Relaxed structures: P6/mmm ZrB2(0001) on Pnma YFeO3(110)

6 cells of ZrB2(0001) on 1 of YFeO3(110), with [1-100] along [001]; the film is strained by −0.9% and −4.2% in the plane and +1.9% along its normal. The learned potential PET-MAD placed the film on the substrate, for up to three pairs of terminations. DFT then relaxed up to 6 Å on each side of the interface, with the rest of the substrate held and the rest of the film rigid, and the same atoms of each slab alone.

The strained slab of P6/mmm ZrB2(0001) alone (48 B and 24 Zr atoms), relaxed in r2SCAN+rVV10:
72
Lattice="5.2531 0 0 0 9.4075 0 0 0 25.6" pbc="T T F"
Zr 4.432 1.071 6.591
Zr 1.805 2.639 6.591
Zr 4.432 4.207 6.591
Zr 1.805 5.775 6.591
Zr 4.432 7.343 6.591
Zr 1.805 8.911 6.591
B 0.928 1.071 8.315
B 2.682 1.072 8.315
B 0.056 2.639 8.315
B 3.555 2.639 8.315
B 0.928 4.207 8.315
B 2.682 4.207 8.315
B 0.056 5.775 8.315
B 3.555 5.775 8.315
B 0.928 7.343 8.315
B 2.683 7.343 8.315
B 0.056 8.911 8.315
B 3.555 8.911 8.315
Zr 4.432 1.071 10.116
Zr 1.806 2.639 10.116
Zr 4.432 4.207 10.116
Zr 1.806 5.775 10.116
Zr 4.432 7.343 10.116
Zr 1.806 8.911 10.116
B 0.932 1.072 11.913
B 2.68 1.071 11.912
B 0.054 2.639 11.912
B 3.558 2.64 11.913
B 0.932 4.208 11.913
B 2.68 4.207 11.912
B 0.054 5.775 11.912
B 3.558 5.776 11.913
B 0.932 7.344 11.913
B 2.68 7.343 11.912
B 0.054 8.911 11.912
B 3.558 8.912 11.913
Zr 4.432 1.072 13.72
Zr 1.806 2.639 13.72
Zr 4.432 4.207 13.72
Zr 1.806 5.775 13.72
Zr 4.432 7.343 13.72
Zr 1.806 8.911 13.72
B 0.93 1.07 15.516
B 2.68 1.07 15.515
B 0.054 2.638 15.515
B 3.557 2.638 15.516
B 0.93 4.206 15.516
B 2.68 4.206 15.515
B 0.054 5.774 15.515
B 3.557 5.774 15.516
B 0.93 7.342 15.516
B 2.68 7.342 15.515
B 0.054 8.91 15.515
B 3.557 8.91 15.516
Zr 4.431 1.069 17.328
Zr 1.804 2.637 17.328
Zr 4.431 4.205 17.328
Zr 1.804 5.773 17.328
Zr 4.431 7.341 17.328
Zr 1.804 8.909 17.328
B 0.932 1.069 19.025
B 2.676 1.067 19.023
B 0.05 2.635 19.023
B 3.559 2.637 19.025
B 0.932 4.205 19.025
B 2.676 4.202 19.023
B 0.05 5.77 19.023
B 3.559 5.773 19.025
B 0.932 7.341 19.025
B 2.676 7.338 19.023
B 0.05 8.906 19.023
B 3.559 8.909 19.025

The interface (48 B, 20 Fe, 60 O, 20 Y and 24 Zr atoms), relaxed in r2SCAN+rVV10:
172
Lattice="5.2531 0 0 0 9.4075 0 0 0 50.4" pbc="T T F"
O 0.61 1.928 7.021
Y 5.139 4.022 7.033
O 2.923 3.968 7.133
O 4.502 6.119 7.478
Fe 2.839 5.56 8.199
Fe 0.044 0.779 8.273
O 0.977 4.454 8.838
Y 2.405 2.622 8.922
O 2.099 7.083 8.97
O 4.369 8.872 9.17
O 1.621 0.537 9.29
O 4.559 2.222 9.367
Y 5.238 6.773 9.457
O 3.607 4.76 9.776
Fe 2.664 8.552 10.156
Fe 5.207 3.838 10.427
O 1.542 2.841 10.982
Y 0.096 0.847 11.17
O 0.545 5.492 11.303
O 3.674 7.247 11.373
O 1.065 8.214 11.419
O 3.186 0.557 11.57
Y 2.707 5.218 11.768
O 4.205 3.188 11.955
Fe 2.627 2.211 12.53
Fe 0 6.915 12.53
O 1.009 1.217 13.155
Y 2.527 8.67 13.339
O 2.045 3.862 13.48
O 4.244 5.559 13.644
O 1.617 6.611 13.664
O 4.672 8.308 13.829
Y 5.154 3.5 13.97
O 3.636 1.546 14.154
Fe 0 0.551 14.778
Fe 2.627 5.255 14.778
O 1.617 8.965 15.402
Y 0.099 7.01 15.587
O 0.582 2.202 15.727
O 3.636 3.899 15.892
O 1.009 4.951 15.912
O 3.208 6.648 16.077
Y 2.726 1.84 16.218
O 4.244 9.293 16.402
Fe 0 3.595 17.026
Fe 2.627 8.299 17.026
O 1.009 7.305 17.65
Y 2.527 5.35 17.834
O 2.045 0.542 17.975
O 4.244 2.24 18.14
O 1.617 3.291 18.16
O 4.672 4.988 18.325
Y 5.154 0.18 18.465
O 3.636 7.633 18.649
Fe 2.627 1.935 19.274
Fe 0 6.639 19.274
O 1.617 5.645 19.898
Y 0.099 3.69 20.082
O 0.582 8.29 20.223
O 3.636 0.58 20.388
O 1.009 1.631 20.408
O 3.208 3.328 20.572
Y 2.726 7.928 20.713
O 4.244 5.974 20.897
Fe 0 0.276 21.521
Fe 2.627 4.979 21.521
O 1.009 3.985 22.146
Y 2.527 2.031 22.33
O 2.045 6.63 22.471
O 4.244 8.327 22.635
O 1.617 9.379 22.655
O 4.672 1.669 22.82
Y 5.154 6.268 22.961
O 3.636 4.314 23.145
Fe 5.25 3.344 23.731
Fe 2.633 8.013 23.744
O 1.601 2.299 24.369
Y 0.174 0.368 24.628
O 0.562 4.983 24.753
O 3.594 6.672 24.91
O 0.998 7.727 24.916
O 3.287 9.347 25.038
Y 2.698 4.609 25.224
O 4.279 2.783 25.321
Fe 2.79 1.631 25.773
Fe 5.175 6.364 26.148
Y 2.534 7.929 26.752
O 1.358 0.436 26.857
O 2.032 3.178 27.01
O 4.05 5.057 27.055
O 1.574 5.989 27.145
O 4.173 1.24 27.344
Y 5.127 3.256 27.374
O 4.636 7.778 27.361
Fe 5.163 9.239 28.306
Fe 2.405 4.938 28.375
Y 2.433 1.482 28.466
O 2.185 8.555 29.351
O 0.546 2.201 29.511
O 3.252 3.586 29.483
Zr 1.367 6.859 30.76
Zr 3.876 8.402 30.831
Zr 1.419 3.636 30.905
Zr 3.991 5.193 30.87
Zr 1.316 0.506 30.999
Zr 4.088 2.122 30.962
B 4.878 3.68 32.648
B 0.501 5.247 32.6
B 2.247 5.252 32.611
B 3.115 6.799 32.599
B 4.872 6.807 32.585
B 2.238 8.349 32.644
B 0.483 8.355 32.621
B 3.114 0.525 32.658
B 4.86 0.515 32.665
B 0.494 2.106 32.694
B 2.245 2.096 32.665
B 3.124 3.677 32.662
Zr 1.367 0.523 34.444
Zr 3.993 2.099 34.448
Zr 1.37 3.676 34.439
Zr 3.997 5.244 34.428
Zr 1.367 6.8 34.427
Zr 3.993 8.361 34.434
B 3.119 0.531 36.232
B 4.868 0.53 36.231
B 0.493 2.099 36.232
B 2.242 2.098 36.231
B 3.119 3.666 36.232
B 4.868 3.666 36.231
B 0.493 5.234 36.232
B 2.242 5.233 36.231
B 3.119 6.802 36.232
B 4.868 6.801 36.231
B 0.493 8.37 36.232
B 2.242 8.369 36.231
Zr 1.367 0.53 38.038
Zr 3.994 2.098 38.038
Zr 1.367 3.666 38.038
Zr 3.994 5.234 38.038
Zr 1.367 6.802 38.038
Zr 3.994 8.37 38.038
B 3.118 0.529 39.835
B 4.868 0.529 39.834
B 0.492 2.097 39.835
B 2.242 2.097 39.834
B 3.118 3.665 39.835
B 4.868 3.665 39.834
B 0.492 5.233 39.835
B 2.242 5.233 39.834
B 3.118 6.801 39.835
B 4.868 6.801 39.834
B 0.492 8.369 39.835
B 2.242 8.368 39.834
Zr 1.366 0.528 41.647
Zr 3.993 2.096 41.647
Zr 1.366 3.664 41.647
Zr 3.993 5.232 41.647
Zr 1.366 6.8 41.647
Zr 3.993 8.367 41.647
B 3.12 0.528 43.344
B 4.864 0.525 43.342
B 0.494 2.096 43.344
B 2.238 2.093 43.342
B 3.12 3.664 43.344
B 4.864 3.661 43.342
B 0.494 5.231 43.344
B 2.238 5.229 43.342
B 3.12 6.799 43.344
B 4.864 6.797 43.342
B 0.494 8.367 43.344
B 2.238 8.365 43.342
